Relaxed structures from a DFT study of SiI3CH3 adsorbed on Si-terminated PtSi(011) (axes b < a < c)

They can include metastable forms and reference structures, such as a clean host or a free molecule. Learned potentials proposed many of the starting structures, and made any amorphous part.

A slab (CH3I3Pt48Si49), relaxed in rev-vdW-DF2 with the first 48 atoms held:
104
Lattice="13.2958 0 0 -5.9615 11.8844 0 0 0 27.5" pbc="T T F"
Si 6.135 1.099 6
Si 12.101 1.52 6
Si 1.321 4.07 6
Si 7.286 4.491 6
Si -3.494 7.041 6
Si 2.472 7.462 6
Si 4.988 10.012 6
Si -2.342 10.433 6
Pt 3.877 0.831 6.859
Pt 8.06 2.352 6.859
Pt -0.938 3.802 6.859
Pt 3.245 5.323 6.859
Pt 7.544 6.773 6.859
Pt -1.569 8.294 6.859
Pt 2.729 9.744 6.859
Pt 6.912 11.265 6.859
Pt 10.164 0.376 7.21
Pt 1.167 1.826 7.21
Pt 5.35 3.347 7.21
Pt 9.648 4.797 7.21
Pt 0.535 6.318 7.21
Pt 4.834 7.768 7.21
Pt -4.279 9.289 7.21
Pt 0.019 10.739 7.21
Si 7.906 0.108 8.069
Si 10.422 2.658 8.069
Si 3.091 3.079 8.069
Si 5.607 5.629 8.069
Si -1.723 6.051 8.069
Si 0.793 8.601 8.069
Si 6.758 9.022 8.069
Si -4.021 11.572 8.069
Si 4.608 0.151 9.099
Si 7.124 2.701 9.099
Si -0.206 3.122 9.099
Si 2.31 5.672 9.099
Si 8.275 6.093 9.099
Si -2.505 8.643 9.099
Si 3.461 9.065 9.099
Si 5.977 11.615 9.099
Pt 0.567 0.984 9.958
Pt 4.866 2.433 9.958
Pt 9.049 3.955 9.958
Pt 0.051 5.405 9.958
Pt 4.234 6.926 9.958
Pt 8.533 8.376 9.958
Pt -0.58 9.897 9.958
Pt 3.719 11.347 9.958
Pt 6.954 0.472 10.267
Pt 11.175 1.971 10.263
Pt 2.138 3.444 10.266
Pt 6.361 4.944 10.26
Pt -2.675 6.417 10.26
Pt 1.547 7.912 10.266
Pt 5.804 9.387 10.268
Pt -3.268 10.883 10.266
Si 2.845 1.301 11.122
Si 8.939 1.646 11.113
Si -1.965 4.273 11.116
Si 4.126 4.614 11.12
Si 6.511 7.244 11.122
Si -0.684 7.583 11.121
Si 1.697 10.214 11.124
Si 7.797 10.552 11.124
Si -0.433 1.222 12.288
Si 5.53 1.641 12.292
Si 8.04 4.198 12.285
Si 0.715 4.616 12.291
Si 3.232 7.167 12.292
Si 9.198 7.59 12.287
Si -1.581 10.138 12.29
Si 4.39 10.548 12.289
Pt 10.536 0.976 13.018
Pt 1.541 2.429 13.046
Pt 5.714 3.96 13.026
Pt 10.026 5.401 13.028
Pt 0.904 6.924 13.049
Pt 5.214 8.364 13.057
Pt -3.906 9.894 13.052
Pt 0.4 11.339 13.052
Pt 3.576 0.423 13.201
Pt 7.831 1.901 13.195
Pt -1.241 3.4 13.2
Pt 3.018 4.874 13.204
Pt 7.244 6.37 13.2
Pt -1.793 7.843 13.2
Pt 2.431 9.34 13.203
Pt 6.691 10.81 13.204
Si 9.778 3.126 14.14
Si 1.295 0.17 14.17
Si 3.803 2.716 14.155
Si -1.007 5.689 14.169
Si 4.964 6.104 14.171
Si 7.486 8.659 14.176
Si 0.147 9.082 14.168
Si 2.671 11.637 14.166
I 6.013 2.277 16.895
I 8.729 5.215 17.015
I 9.905 1.388 17.406
Si 8.121 3.013 17.953
C 7.929 3.131 19.805
H 7.137 3.853 20.047
H 7.659 2.146 20.21
H 8.874 3.464 20.257

A slab (CH3I3Pt48Si49), relaxed in rev-vdW-DF2 with the first 48 atoms held:
104
Lattice="13.2958 0 0 -5.9615 11.8844 0 0 0 27.5" pbc="T T F"
Si 6.135 1.099 6
Si 12.101 1.52 6
Si 1.321 4.07 6
Si 7.286 4.491 6
Si -3.494 7.041 6
Si 2.472 7.462 6
Si 4.988 10.012 6
Si -2.342 10.433 6
Pt 3.877 0.831 6.859
Pt 8.06 2.352 6.859
Pt -0.938 3.802 6.859
Pt 3.245 5.323 6.859
Pt 7.544 6.773 6.859
Pt -1.569 8.294 6.859
Pt 2.729 9.744 6.859
Pt 6.912 11.265 6.859
Pt 10.164 0.376 7.21
Pt 1.167 1.826 7.21
Pt 5.35 3.347 7.21
Pt 9.648 4.797 7.21
Pt 0.535 6.318 7.21
Pt 4.834 7.768 7.21
Pt -4.279 9.289 7.21
Pt 0.019 10.739 7.21
Si 7.906 0.108 8.069
Si 10.422 2.658 8.069
Si 3.091 3.079 8.069
Si 5.607 5.629 8.069
Si -1.723 6.051 8.069
Si 0.793 8.601 8.069
Si 6.758 9.022 8.069
Si -4.021 11.572 8.069
Si 4.608 0.151 9.099
Si 7.124 2.701 9.099
Si -0.206 3.122 9.099
Si 2.31 5.672 9.099
Si 8.275 6.093 9.099
Si -2.505 8.643 9.099
Si 3.461 9.065 9.099
Si 5.977 11.615 9.099
Pt 0.567 0.984 9.958
Pt 4.866 2.433 9.958
Pt 9.049 3.955 9.958
Pt 0.051 5.405 9.958
Pt 4.234 6.926 9.958
Pt 8.533 8.376 9.958
Pt -0.58 9.897 9.958
Pt 3.719 11.347 9.958
Pt 6.951 0.474 10.268
Pt 11.175 1.97 10.266
Pt 2.139 3.443 10.267
Pt 6.361 4.942 10.263
Pt -2.676 6.415 10.266
Pt 1.546 7.915 10.26
Pt 5.807 9.388 10.26
Pt -3.267 10.883 10.267
Si 2.844 1.301 11.124
Si 8.944 1.639 11.124
Si -1.969 4.272 11.122
Si 4.125 4.617 11.114
Si 6.516 7.244 11.117
Si -0.689 7.586 11.119
Si 1.696 10.216 11.122
Si 7.797 10.554 11.121
Si -0.433 1.225 12.29
Si 5.536 1.637 12.29
Si 8.047 4.194 12.289
Si 0.716 4.613 12.292
Si 3.225 7.17 12.284
Si 9.196 7.588 12.29
Si -1.583 10.139 12.292
Si 4.384 10.562 12.287
Pt 5.721 3.949 13.021
Pt 10.023 5.401 13.045
Pt 0.898 6.932 13.024
Pt 5.212 8.373 13.029
Pt -3.91 9.896 13.049
Pt 10.537 0.982 13.052
Pt 1.547 2.427 13.053
Pt 0.399 11.336 13.058
Pt 3.579 0.429 13.204
Pt 7.838 1.897 13.203
Pt -1.238 3.395 13.201
Pt 3.016 4.873 13.195
Pt 7.241 6.372 13.201
Pt -1.797 7.847 13.204
Pt 2.429 9.342 13.199
Pt 6.688 10.815 13.2
Si 4.963 6.099 14.139
Si 1.294 0.17 14.168
Si 3.818 2.726 14.171
Si 9.777 3.142 14.17
Si -1.011 5.688 14.153
Si 7.475 8.661 14.169
Si 0.148 9.077 14.17
Si 2.671 11.632 14.175
I 1.186 5.29 16.903
I 3.811 8.312 16.968
I 5.103 4.53 17.427
Si 3.271 6.112 17.946
C 3.074 6.258 19.795
H 2.259 6.959 20.022
H 2.834 5.273 20.221
H 4.007 6.629 20.241

A slab (CH3I3Pt48Si49), relaxed in rev-vdW-DF2 with the first 48 atoms held:
104
Lattice="13.2958 0 0 -5.9615 11.8844 0 0 0 27.5" pbc="T T F"
Si 6.135 1.099 6
Si 12.101 1.52 6
Si 1.321 4.07 6
Si 7.286 4.491 6
Si -3.494 7.041 6
Si 2.472 7.462 6
Si 4.988 10.012 6
Si -2.342 10.433 6
Pt 3.877 0.831 6.859
Pt 8.06 2.352 6.859
Pt -0.938 3.802 6.859
Pt 3.245 5.323 6.859
Pt 7.544 6.773 6.859
Pt -1.569 8.294 6.859
Pt 2.729 9.744 6.859
Pt 6.912 11.265 6.859
Pt 10.164 0.376 7.21
Pt 1.167 1.826 7.21
Pt 5.35 3.347 7.21
Pt 9.648 4.797 7.21
Pt 0.535 6.318 7.21
Pt 4.834 7.768 7.21
Pt -4.279 9.289 7.21
Pt 0.019 10.739 7.21
Si 7.906 0.108 8.069
Si 10.422 2.658 8.069
Si 3.091 3.079 8.069
Si 5.607 5.629 8.069
Si -1.723 6.051 8.069
Si 0.793 8.601 8.069
Si 6.758 9.022 8.069
Si -4.021 11.572 8.069
Si 4.608 0.151 9.099
Si 7.124 2.701 9.099
Si -0.206 3.122 9.099
Si 2.31 5.672 9.099
Si 8.275 6.093 9.099
Si -2.505 8.643 9.099
Si 3.461 9.065 9.099
Si 5.977 11.615 9.099
Pt 0.567 0.984 9.958
Pt 4.866 2.433 9.958
Pt 9.049 3.955 9.958
Pt 0.051 5.405 9.958
Pt 4.234 6.926 9.958
Pt 8.533 8.376 9.958
Pt -0.58 9.897 9.958
Pt 3.719 11.347 9.958
Pt 6.954 0.474 10.26
Pt 11.176 1.97 10.267
Pt 2.137 3.445 10.268
Pt 6.36 4.941 10.266
Pt -2.675 6.415 10.267
Pt 1.547 7.913 10.263
Pt 5.806 9.386 10.266
Pt -3.268 10.886 10.259
Si 2.844 1.302 11.121
Si 8.944 1.64 11.121
Si -1.97 4.273 11.125
Si 4.13 4.61 11.123
Si 6.512 7.243 11.122
Si -0.689 7.588 11.114
Si 1.702 10.215 11.117
Si 7.793 10.557 11.119
Si -0.435 1.226 12.293
Si 5.531 1.649 12.287
Si 8.048 4.197 12.29
Si 0.722 4.608 12.29
Si 3.233 7.165 12.289
Si 9.197 7.584 12.292
Si -1.589 10.141 12.284
Si 4.382 10.559 12.29
Pt 10.533 0.983 13.049
Pt 0.907 6.92 13.022
Pt 5.209 8.371 13.046
Pt -3.916 9.903 13.024
Pt 0.398 11.344 13.029
Pt 1.546 2.423 13.058
Pt 5.723 3.953 13.052
Pt 10.029 5.398 13.053
Pt 3.576 0.428 13.198
Pt 7.836 1.901 13.2
Pt -1.235 3.399 13.203
Pt 3.024 4.869 13.203
Pt 7.244 6.366 13.201
Pt -1.798 7.844 13.196
Pt 2.427 9.343 13.201
Pt 6.685 10.817 13.204
Si 0.149 9.069 14.139
Si 1.296 0.163 14.17
Si 3.818 2.718 14.175
Si 9.776 3.141 14.168
Si -0.996 5.697 14.172
Si 4.962 6.113 14.169
Si 7.471 8.659 14.154
Si 2.661 11.632 14.169
I -3.618 8.282 16.913
I -0.98 11.294 16.969
I 0.294 7.506 17.433
Si -1.529 9.098 17.951
C -1.722 9.25 19.801
H -2.533 9.955 20.028
H -1.964 8.267 20.229
H -0.786 9.619 20.243

A slab (CH3I3Pt48Si49), relaxed in rev-vdW-DF2 with the first 48 atoms held:
104
Lattice="13.2958 0 0 -5.9615 11.8844 0 0 0 27.5" pbc="T T F"
Si 6.135 1.099 6
Si 12.101 1.52 6
Si 1.321 4.07 6
Si 7.286 4.491 6
Si -3.494 7.041 6
Si 2.472 7.462 6
Si 4.988 10.012 6
Si -2.342 10.433 6
Pt 3.877 0.831 6.859
Pt 8.06 2.352 6.859
Pt -0.938 3.802 6.859
Pt 3.245 5.323 6.859
Pt 7.544 6.773 6.859
Pt -1.569 8.294 6.859
Pt 2.729 9.744 6.859
Pt 6.912 11.265 6.859
Pt 10.164 0.376 7.21
Pt 1.167 1.826 7.21
Pt 5.35 3.347 7.21
Pt 9.648 4.797 7.21
Pt 0.535 6.318 7.21
Pt 4.834 7.768 7.21
Pt -4.279 9.289 7.21
Pt 0.019 10.739 7.21
Si 7.906 0.108 8.069
Si 10.422 2.658 8.069
Si 3.091 3.079 8.069
Si 5.607 5.629 8.069
Si -1.723 6.051 8.069
Si 0.793 8.601 8.069
Si 6.758 9.022 8.069
Si -4.021 11.572 8.069
Si 4.608 0.151 9.099
Si 7.124 2.701 9.099
Si -0.206 3.122 9.099
Si 2.31 5.672 9.099
Si 8.275 6.093 9.099
Si -2.505 8.643 9.099
Si 3.461 9.065 9.099
Si 5.977 11.615 9.099
Pt 0.567 0.984 9.958
Pt 4.866 2.433 9.958
Pt 9.049 3.955 9.958
Pt 0.051 5.405 9.958
Pt 4.234 6.926 9.958
Pt 8.533 8.376 9.958
Pt -0.58 9.897 9.958
Pt 3.719 11.347 9.958
Pt 6.954 0.474 10.262
Pt 11.175 1.97 10.267
Pt 2.137 3.446 10.262
Pt 6.361 4.94 10.268
Pt -2.677 6.415 10.268
Pt 1.546 7.913 10.266
Pt 5.806 9.386 10.267
Pt -3.268 10.886 10.258
Si 2.849 1.303 11.112
Si 8.943 1.64 11.121
Si -1.971 4.273 11.123
Si 4.129 4.611 11.12
Si 6.511 7.244 11.124
Si -0.686 7.582 11.122
Si 1.699 10.215 11.12
Si 7.793 10.559 11.115
Si -0.442 1.224 12.29
Si 5.533 1.644 12.288
Si 8.044 4.197 12.291
Si 0.714 4.617 12.288
Si 3.232 7.167 12.289
Si 9.198 7.582 12.293
Si -1.581 10.134 12.286
Si 4.385 10.557 12.293
Pt 1.541 2.428 13.028
Pt 5.719 3.952 13.05
Pt 0.907 6.925 13.046
Pt -3.911 9.894 13.009
Pt 0.402 11.34 13.036
Pt 10.531 0.982 13.051
Pt 10.024 5.398 13.054
Pt 5.211 8.368 13.055
Pt 3.574 0.425 13.189
Pt 7.834 1.901 13.201
Pt -1.241 3.399 13.202
Pt 3.018 4.872 13.197
Pt 7.242 6.371 13.203
Pt -1.795 7.841 13.202
Pt 2.43 9.341 13.201
Pt 6.687 10.814 13.2
Si 1.299 0.16 14.152
Si 3.802 2.718 14.159
Si 9.773 3.14 14.167
Si -1 5.689 14.174
Si 4.959 6.11 14.166
Si 7.48 8.668 14.178
Si 0.146 9.078 14.159
Si 2.666 11.631 14.172
I -0.606 11.88 16.935
I -4.028 9.768 17.171
I 1.847 1.891 17.393
Si -2.822 11.759 18.007
C -2.64 11.673 19.862
H -2.068 10.774 20.132
H 3.852 0.68 20.225
H -3.634 11.625 20.329

A slab (CH3I3Pt48Si49), relaxed in rev-vdW-DF2 with the first 48 atoms held:
104
Lattice="13.2958 0 0 -5.9615 11.8844 0 0 0 27.5" pbc="T T F"
Si 6.135 1.099 6
Si 12.101 1.52 6
Si 1.321 4.07 6
Si 7.286 4.491 6
Si -3.494 7.041 6
Si 2.472 7.462 6
Si 4.988 10.012 6
Si -2.342 10.433 6
Pt 3.877 0.831 6.859
Pt 8.06 2.352 6.859
Pt -0.938 3.802 6.859
Pt 3.245 5.323 6.859
Pt 7.544 6.773 6.859
Pt -1.569 8.294 6.859
Pt 2.729 9.744 6.859
Pt 6.912 11.265 6.859
Pt 10.164 0.376 7.21
Pt 1.167 1.826 7.21
Pt 5.35 3.347 7.21
Pt 9.648 4.797 7.21
Pt 0.535 6.318 7.21
Pt 4.834 7.768 7.21
Pt -4.279 9.289 7.21
Pt 0.019 10.739 7.21
Si 7.906 0.108 8.069
Si 10.422 2.658 8.069
Si 3.091 3.079 8.069
Si 5.607 5.629 8.069
Si -1.723 6.051 8.069
Si 0.793 8.601 8.069
Si 6.758 9.022 8.069
Si -4.021 11.572 8.069
Si 4.608 0.151 9.099
Si 7.124 2.701 9.099
Si -0.206 3.122 9.099
Si 2.31 5.672 9.099
Si 8.275 6.093 9.099
Si -2.505 8.643 9.099
Si 3.461 9.065 9.099
Si 5.977 11.615 9.099
Pt 0.567 0.984 9.958
Pt 4.866 2.433 9.958
Pt 9.049 3.955 9.958
Pt 0.051 5.405 9.958
Pt 4.234 6.926 9.958
Pt 8.533 8.376 9.958
Pt -0.58 9.897 9.958
Pt 3.719 11.347 9.958
Pt 6.954 0.474 10.26
Pt 11.176 1.97 10.267
Pt 2.137 3.445 10.268
Pt 6.36 4.941 10.266
Pt -2.675 6.415 10.267
Pt 1.547 7.913 10.263
Pt 5.805 9.387 10.266
Pt -3.268 10.886 10.26
Si 2.844 1.302 11.122
Si 8.944 1.641 11.121
Si -1.97 4.273 11.124
Si 4.13 4.61 11.124
Si 6.512 7.243 11.122
Si -0.69 7.588 11.114
Si 1.702 10.215 11.117
Si 7.793 10.557 11.119
Si -0.435 1.226 12.292
Si 5.531 1.649 12.287
Si 8.048 4.197 12.29
Si 0.722 4.607 12.289
Si 3.234 7.165 12.289
Si 9.197 7.584 12.292
Si -1.589 10.141 12.284
Si 4.382 10.559 12.29
Pt 10.533 0.983 13.049
Pt 0.907 6.92 13.02
Pt 5.209 8.372 13.046
Pt -3.916 9.903 13.025
Pt 0.398 11.344 13.028
Pt 1.546 2.423 13.058
Pt 5.723 3.953 13.052
Pt 10.029 5.398 13.053
Pt 3.577 0.429 13.2
Pt 7.836 1.902 13.2
Pt -1.235 3.4 13.203
Pt 3.024 4.869 13.204
Pt 7.244 6.366 13.202
Pt -1.798 7.844 13.195
Pt 2.427 9.343 13.201
Pt 6.685 10.818 13.204
Si 0.149 9.07 14.139
Si 1.296 0.164 14.171
Si 3.819 2.718 14.175
Si 9.776 3.141 14.168
Si -0.995 5.697 14.17
Si 4.963 6.113 14.17
Si 7.471 8.659 14.154
Si 2.661 11.632 14.169
I -3.62 8.24 16.902
I -0.976 11.245 16.977
I 0.294 7.453 17.418
Si -1.528 9.043 17.945
C -1.721 9.181 19.795
H -2.533 9.885 20.027
H -1.964 8.195 20.216
H -0.785 9.546 20.24
